Relaxed surfaces of SiB3 (Imma)

Miller indices refer to the conventional cell with roughly a = 8.4 Å, b = 12.6 Å, c = 6.2 Å. A slab's termination, or an adsorbate's site, needn't be the most stable one. Unless it was free, the lattice is the bulk crystal's, which may come from another functional.

A (010) slab (48 B and 16 Si atoms), relaxed in r2SCAN with the first 24 atoms held:
64
Lattice="6.2053 0 0 0 8.3634 0 0 0 25.0762" pbc="T T F"
B 2.139 1.463 10.019
B 0.964 2.719 10.019
B 0.964 5.645 10.019
B 2.139 6.9 10.019
B 1.715 0 10.933
B 4.521 0 10.867
B 1.387 4.182 10.933
B 4.787 4.182 10.867
B 3.12 0.926 11.412
B 6.188 3.256 11.412
B 6.188 5.108 11.412
B 3.12 7.437 11.412
Si 0.016 0 11.939
Si 3.087 4.182 11.939
Si 3.498 1.936 13.137
Si 5.81 2.246 13.137
Si 5.81 6.118 13.137
Si 3.498 6.427 13.137
Si 0.016 0 14.336
Si 3.087 4.182 14.336
B 3.12 0.926 14.863
B 6.188 3.256 14.863
B 6.188 5.108 14.863
B 3.12 7.437 14.863
Si 0.048 2.215 6.694
Si 2.708 6.198 7.103
Si 0.419 6.496 7.248
Si 2.291 2.186 7.256
Si 6.14 0.244 7.938
Si 3.18 4.159 7.963
B 0.072 3.272 8.534
B 3.041 0.895 8.577
B 0.032 5.071 8.587
B 3.089 7.489 8.573
B 4.506 0.034 9.06
B 1.458 4.189 9.145
B 4.822 4.175 9.06
B 1.644 8.342 9.14
B 4.059 1.468 9.974
B 5.257 2.719 9.958
B 5.243 5.645 9.975
B 4.079 6.912 9.962
B 1.393 4.206 15.347
B 1.71 8.338 15.347
B 4.778 4.208 15.408
B 4.53 8.337 15.408
B 2.131 1.489 16.145
B 0.972 2.693 16.145
B 4.077 1.487 16.183
B 5.231 2.694 16.183
B 0.97 5.607 16.411
B 5.237 5.608 16.446
B 2.132 6.937 16.411
B 4.072 6.937 16.446
B 1.66 0.163 17.189
B 4.521 0.161 17.244
B 1.442 4.018 17.188
B 4.787 4.02 17.244
B 3.085 1.129 17.625
B 0.018 3.051 17.625
B 3.086 7.758 17.65
B 0.017 4.787 17.65
Si 6.203 1 17.955
Si 3.105 3.18 17.951

A (110) slab (48 B and 16 Si atoms), relaxed in r2SCAN:
64
Lattice="6.2053 0 0 3.1027 7.5426 0 0 0 27.6663" pbc="T T F"
B 6.254 3.177 6.997
B 4.891 3.884 7.652
B 7.607 3.904 7.699
Si 6.25 5.338 7.697
Si 3.148 4.625 8.027
B 5.341 2.233 8.093
B 0.978 2.253 8.109
B 6.278 3.57 8.849
B 6.234 7.274 8.757
B 2.207 1.334 8.944
B 4.108 1.307 8.94
Si 3.138 6.478 9.233
B 7.649 7.305 9.798
B 4.813 7.374 9.798
B 3.169 2.237 10.224
B 6.212 6.446 10.364
Si 3.417 4.239 10.508
Si 5.703 4.515 10.489
B 4.562 1.292 10.717
B 1.759 1.355 10.728
Si 6.264 2.23 11.249
B 7.203 7.324 11.528
B 5.245 7.367 11.537
B 3.158 1.281 11.798
B 3.095 5.117 12.298
B 4.069 6.634 12.598
B 8.341 6.601 12.598
Si 6.232 4.087 12.864
B 7.906 5.035 13.345
B 4.52 5.077 13.353
Si 3.499 2.136 13.641
B 3.113 4.123 13.842
B 3.092 7.501 13.824
Si 5.809 1.945 14.025
B 7.891 6.547 14.313
B 4.505 6.589 14.321
Si 6.179 7.536 14.802
B 2.136 4.99 15.069
B 4.07 5.023 15.069
B 3.111 6.506 15.368
B 6.15 2.8 15.868
B 5.208 4.299 16.139
B 7.166 4.257 16.13
Si 3.044 1.851 16.418
B 1.344 2.725 16.938
B 4.746 2.789 16.949
Si 6.708 7.109 17.177
Si 8.994 7.384 17.159
B 6.198 5.178 17.302
B 6.139 1.844 17.442
B 7.598 4.249 17.868
B 4.762 4.318 17.868
Si 3.067 5.145 18.434
B 7.101 2.747 18.722
B 5.2 2.774 18.726
B 3.03 0.511 18.817
B 6.177 4.349 18.909
B 2.125 1.828 19.557
B 3.967 1.848 19.573
Si 3.058 6.999 19.64
B 1.701 0.177 19.967
B 4.417 0.197 20.014
Si 6.16 6.286 19.969
B 3.054 0.904 20.67

A (101) slab (72 B and 24 Si atoms), relaxed in r2SCAN:
96
Lattice="8.1558 0 0 -1.5071 8.0154 0 0 0 28.6952" pbc="T T F"
Si 2.894 5.566 7.176
Si 5.545 1.82 7.564
B 4.755 6.12 7.853
B 1.905 2.15 7.99
Si 6.896 3.458 8.097
B 2.279 3.795 8.101
B 6.251 6.794 8.182
B 3.603 2.468 8.26
B 4.939 7.965 8.257
Si 1.807 7.178 8.454
B 0.629 3.049 8.675
B 6.026 5.174 8.725
B 2.761 1.022 8.863
B 3.72 6.929 9.032
B 0.961 1.286 9.204
B 7.939 0.016 9.341
B 4.343 5.192 9.399
B 3.341 3.831 9.511
B 6.956 6.338 9.748
B 1.583 4.077 9.812
B 6.281 0.062 10.023
B 3.69 2.17 10.005
Si 0.784 5.939 10.058
B 0.874 2.579 10.411
B 2.206 1.354 10.51
B 5.68 5.385 10.485
B 4.256 6.478 10.607
Si 5.369 1.597 10.93
B 2.475 3.034 10.985
B 5.858 7.055 10.994
Si 7.625 2.416 11.803
Si 0.906 7.866 11.822
Si 5.801 3.957 11.85
Si 2.784 6.428 11.94
B 2.692 3.288 12.699
B 6.075 7.29 12.688
Si 4.655 0.724 12.948
B 7.822 0.955 13.187
B 4.305 3.85 13.202
B 2.9 4.967 13.246
B -0.479 7.792 13.225
Si -0.455 4.378 13.516
B 6.395 0.086 13.774
B 3.722 2.285 13.796
B 1.527 4.058 13.824
B -1.124 6.277 13.812
B 5.295 6.429 14.249
B 2.005 2.383 14.258
B 0.919 1.074 14.437
B 4.2 5.109 14.446
B 7.341 1.235 14.871
B 4.671 3.43 14.883
B 2.481 5.2 14.921
B -0.174 7.42 14.899
Si 6.66 3.123 15.179
B 5.194 7.733 15.449
B 3.301 2.516 15.47
B 1.891 3.637 15.508
B 6.552 6.559 15.493
Si 1.533 6.792 15.747
B 0.157 0.232 15.997
B 3.498 4.183 16.007
Si 6.723 5.068 16.845
Si 3.737 7.577 16.755
Si 3.484 1.142 16.873
Si 0.418 3.56 16.892
B 0.366 0.493 17.71
B 3.689 4.44 17.701
Si 0.807 5.93 17.765
B 3.96 6.121 18.088
B 1.968 1.067 18.186
B 5.297 4.923 18.21
B 0.519 2.15 18.284
Si 5.355 1.617 18.638
B 2.483 5.317 18.672
B -0.066 7.474 18.69
B 7.333 1.176 18.883
B 4.596 3.493 18.947
B 6.392 7.51 19.185
B 5.24 6.274 19.296
B 2.836 3.695 19.354
B 1.805 2.303 19.491
B 3.418 6.565 19.663
B 2.397 0.583 19.833
B 0.011 2.303 20.02
B 5.568 4.622 19.97
Si 4.326 0.383 20.241
B 2.625 5.175 20.438
B -0.375 7.504 20.435
B 4.018 4.102 20.513
B 7.739 0.544 20.594
Si -0.741 4.085 20.598
B 1.13 1.215 20.705
B 4.404 5.697 20.842
Si 0.62 5.715 21.131
Si 4.605 7.628 21.519

A (120) slab (120 B and 40 Si atoms), relaxed in r2SCAN with the first 56 atoms held:
160
Lattice="6.2053 0 0 0 20.9141 0 0 0 26.1512" pbc="T T F"
B 3.12 5.357 11.761
B 3.086 15.814 11.761
B 1.715 4.329 11.933
B 4.521 4.289 11.88
B 1.684 14.746 11.88
B 4.49 14.786 11.933
B 0.017 0.316 12.01
B 4.067 2.586 12.048
B 6.188 10.773 12.01
B 2.139 13.043 12.048
B 2.139 2.61 12.081
Si 3.087 9.716 12.145
B 4.067 13.067 12.081
Si 3.118 20.173 12.145
Si 5.81 7.448 12.348
Si 0.396 17.905 12.348
Si 3.498 7.201 12.534
Si 2.707 17.658 12.534
Si 0.016 4.933 12.738
Si 6.19 15.39 12.738
B 0.964 1.606 12.834
B 5.241 1.582 12.802
B 0.964 12.039 12.802
B 5.241 12.063 12.834
B 3.12 3.876 12.872
B 1.387 10.32 12.949
B 3.086 14.333 12.872
B 4.818 20.777 12.949
B 4.787 10.36 13.002
B 1.419 20.817 13.002
B 6.188 9.292 13.122
B 0.017 19.749 13.122
B 6.188 2.013 14.271
B 0.017 12.47 14.271
B 4.787 0.945 14.391
B 1.387 0.984 14.443
B 1.419 11.402 14.391
B 4.818 11.442 14.443
B 3.12 7.429 14.521
B 3.086 17.886 14.521
B 0.964 9.698 14.558
B 5.241 9.723 14.591
B 0.964 20.18 14.591
B 5.241 20.155 14.558
Si 0.016 6.372 14.655
Si 6.19 16.829 14.655
Si 3.498 4.104 14.859
Si 2.707 14.561 14.859
Si 5.81 3.856 15.044
Si 0.396 14.313 15.044
Si 3.087 1.589 15.248
Si 3.118 12.046 15.248
B 2.139 8.694 15.312
B 4.067 8.719 15.345
B 2.139 19.176 15.345
B 4.067 19.151 15.312
B 4.172 9.273 6.783
B 2.033 19.73 6.783
B 1.169 0.13 7.046
B 5.037 10.587 7.046
B 2.573 9.146 7.129
B 3.632 19.603 7.129
B 0.179 6.982 7.204
B 6.026 17.439 7.204
Si 5.867 1.446 7.381
Si 0.56 3.544 7.444
Si 0.338 11.903 7.381
Si 5.646 14.001 7.444
B 3.832 1.411 7.452
Si 2.901 3.267 7.476
Si 3.267 5.547 7.485
B 2.373 11.868 7.452
Si 3.305 13.725 7.476
Si 2.939 16.004 7.485
B 5.412 8.347 7.648
B 0.793 18.804 7.648
B 2.816 0.101 7.677
B 1.158 8.328 7.695
B 3.39 10.558 7.677
B 5.047 18.785 7.695
B 4.919 6.55 7.867
B 1.286 17.007 7.867
B 1.593 6.542 7.986
B 4.613 16.999 7.986
B 0.134 5.484 8.088
B 6.072 15.941 8.088
B 0.099 8.787 9.175
B 6.106 19.244 9.175
B 4.879 7.717 9.282
B 1.326 18.174 9.282
B 1.495 7.719 9.382
B 4.71 18.176 9.382
B 3.096 3.684 9.513
B 5.3 5.969 9.519
B 3.109 14.141 9.513
B 0.906 16.426 9.519
Si 6.203 2.535 9.633
B 1.026 5.989 9.588
Si 0.002 12.992 9.633
B 5.179 16.446 9.588
Si 2.634 0.398 9.768
Si 3.572 10.856 9.768
Si 0.298 0.163 10.023
Si 5.907 10.62 10.023
Si 3.178 8.437 10.132
Si 3.028 18.894 10.132
B 2.154 4.964 10.342
B 4.094 4.953 10.294
B 0.044 7.295 10.305
B 2.111 15.41 10.294
B 4.051 15.421 10.342
B 6.161 17.752 10.305
B 4.516 3.226 10.432
B 1.69 13.683 10.432
B 1.685 3.26 10.494
B 4.52 13.717 10.494
B 3.088 2.196 10.608
B 3.117 12.653 10.608
B 6.175 0.536 15.394
B 0.03 10.993 15.394
B 1.717 6.962 15.489
B 4.522 7.002 15.53
B 4.488 17.419 15.489
B 1.683 17.459 15.53
B 3.122 5.918 15.677
B 3.083 16.375 15.677
B 3.097 9.158 16.789
B 3.108 19.615 16.789
B 0.052 4.077 16.897
B 1.649 8.086 16.907
B 6.153 14.534 16.897
B 4.557 18.544 16.907
B 4.529 8.117 16.952
B 1.676 18.574 16.952
B 2.122 6.338 17.163
B 4.101 6.353 17.182
B 2.104 16.81 17.182
B 4.083 16.795 17.163
Si 5.788 0.813 17.436
Si 6.189 9.04 17.446
Si 0.417 11.27 17.436
Si 0.016 19.497 17.446
Si 3.472 0.581 17.477
Si 2.734 11.039 17.477
Si 3.092 2.824 17.556
Si 3.113 13.281 17.556
B 3.09 7.662 17.653
B 3.115 18.119 17.653
B 0.922 5.295 17.806
B 5.313 5.303 17.813
B 0.892 15.76 17.813
B 5.283 15.752 17.806
B 1.373 3.631 17.926
B 4.857 3.638 17.922
B 1.348 14.095 17.922
B 4.833 14.088 17.926
B 0.03 2.653 17.988
B 6.175 13.11 17.988
B 0.002 4.201 18.753
B 6.203 14.658 18.753

A (301) slab (120 B and 40 Si atoms), relaxed in r2SCAN with the first 53 atoms held:
160
Lattice="11.9804 0 0 5.4022 10.6932 0 0 0 26.4219" pbc="T T F"
B 11.873 1.03 11.933
B 9.562 4.786 11.933
B 8.594 6.306 11.946
B 6.214 10.174 11.946
Si 6.606 0.379 11.979
B 13.036 2.308 12.202
B 5.557 3.443 12.178
B 11.228 5.248 12.202
B 9.721 7.639 12.216
B 14.27 8.754 12.178
B 7.912 10.578 12.216
B 2.73 1.655 12.304
Si 2.702 5.347 12.304
B 11.4 7.037 12.304
Si 10.025 1.075 12.63
Si 8.769 3.116 12.63
Si 6.712 6.407 12.642
Si 5.456 8.448 12.642
B 4.081 2.486 12.968
Si 12.779 4.176 12.968
B 12.751 7.868 12.968
B 1.211 0.769 13.094
B 5.76 1.884 13.056
B 4.253 4.275 13.07
B 9.923 6.081 13.094
B 14.425 7.215 13.07
B 12.971 9.638 13.056
B 6.887 3.217 13.326
B 5.918 4.737 13.339
B 15.588 8.493 13.339
Si 8.875 9.144 13.293
B 14.669 10.043 13.326
B 4.741 1.82 14.476
B 3.773 3.34 14.489
B 13.374 7.208 14.489
Si 7.187 8.106 14.522
B 12.454 8.758 14.476
B 0.736 0.477 14.721
B 6.407 2.282 14.745
B 9.449 5.789 14.721
B 13.617 10.036 14.745
Si 9.861 2.381 14.847
B 6.579 4.071 14.847
B 4.899 4.673 14.759
B 15.072 7.612 14.759
B 15.291 9.383 14.847
Si 3.948 0.151 15.173
Si 1.89 3.441 15.185
Si 12.615 5.482 15.185
Si 10.606 8.802 15.173
Si 7.957 1.21 15.511
B 7.93 4.902 15.511
B 16.642 10.214 15.511
Si 13.765 4.783 6.612
Si 6.929 0.577 7.129
Si 3.635 5.921 7.127
B 2.071 2.93 7.215
B 12.24 5.874 7.215
B 3.549 2.08 7.304
B 6.358 3.907 7.329
B 12.148 7.576 7.304
B 15.045 9.26 7.329
B 3.258 0.342 7.459
Si 8.244 7.379 7.547
B 10.466 8.1 7.459
Si 7.015 9.377 7.547
Si 10.861 1.706 7.559
Si 9.709 3.578 7.559
Si 10.397 10.081 7.706
B 4.963 3.004 7.831
B 13.61 8.422 7.831
B 12.676 2.336 7.918
B 5.173 4.927 7.916
B 11.09 4.915 7.918
B 15.422 7.742 7.916
B 2.14 1.484 8.031
B 6.682 2.379 7.963
B 10.981 6.588 8.031
B 13.828 10.238 7.963
B 7.835 3.746 8.145
B 6.998 5.345 8.126
B 16.618 9.182 8.126
B 15.568 10.65 8.145
B 5.624 2.428 9.396
Si 11.375 3.312 9.393
B 4.688 3.999 9.372
B 14.375 7.727 9.372
B 13.394 9.271 9.396
B 7.339 2.852 9.632
B 5.899 5.306 9.58
B 16.087 8.219 9.58
B 14.546 10.611 9.632
B 1.56 1.063 9.67
B 7.567 4.627 9.692
B 10.344 6.259 9.67
B 16.233 10.014 9.692
Si 7.581 8.349 9.759
Si 4.837 0.686 10.028
Si 11.485 9.355 10.028
Si 2.805 4.091 10.069
Si 13.607 6.005 10.069
Si 5.659 7.166 10.348
B 0.166 0.161 10.423
B 8.91 5.423 10.423
B 6.04 3.755 10.493
B 9.083 7.224 10.531
B 14.766 9.044 10.493
B 7.255 10.196 10.531
B 12.36 1.966 10.583
B 10.617 4.799 10.583
Si 8.294 1.417 10.718
B 3.001 0.788 10.768
B 2.097 2.342 10.784
B 11.727 6.162 10.784
B 10.748 7.67 10.768
B 11.403 1.31 15.605
B 5.139 3.133 15.591
B 9.6 4.24 15.605
B 8.137 6.667 15.604
B 13.805 8.521 15.591
B 6.331 9.603 15.604
Si 4.085 6.198 15.841
B 2.074 0.261 15.852
B 1.093 1.785 15.861
B 10.778 5.517 15.861
B 9.86 7.08 15.852
B 10.894 0.402 17.074
B 8.56 4.196 17.074
Si 14.396 5.171 17.13
B 7.605 5.784 17.071
B 5.303 9.527 17.071
B 4.663 2.807 17.164
B 13.299 8.243 17.164
B 12.016 1.814 17.274
B 10.327 4.56 17.274
B 8.783 7.131 17.262
B 7.036 9.971 17.262
B 1.803 1.154 17.401
B 10.535 6.435 17.401
Si 10.408 10.088 17.841
B 0.422 0.269 17.851
Si 9.013 0.517 17.872
Si 7.815 2.465 17.872
B 9.121 5.602 17.851
Si 5.738 5.877 17.856
Si 4.543 7.818 17.856
B 3.192 1.99 17.951
B 3.354 3.669 18.016
B 13.478 6.686 18.016
B 11.907 7.298 17.951
B 4.772 1.333 18.133
Si 8.482 8.903 18.108
B 12.034 9.005 18.133
B 5.902 2.592 18.409
B 5.005 4.09 18.359
B 14.599 7.969 18.359
B 13.666 9.445 18.409
Si 11.299 3.266 18.537
B 4.321 2.708 19.034
B 13.057 7.983 19.034
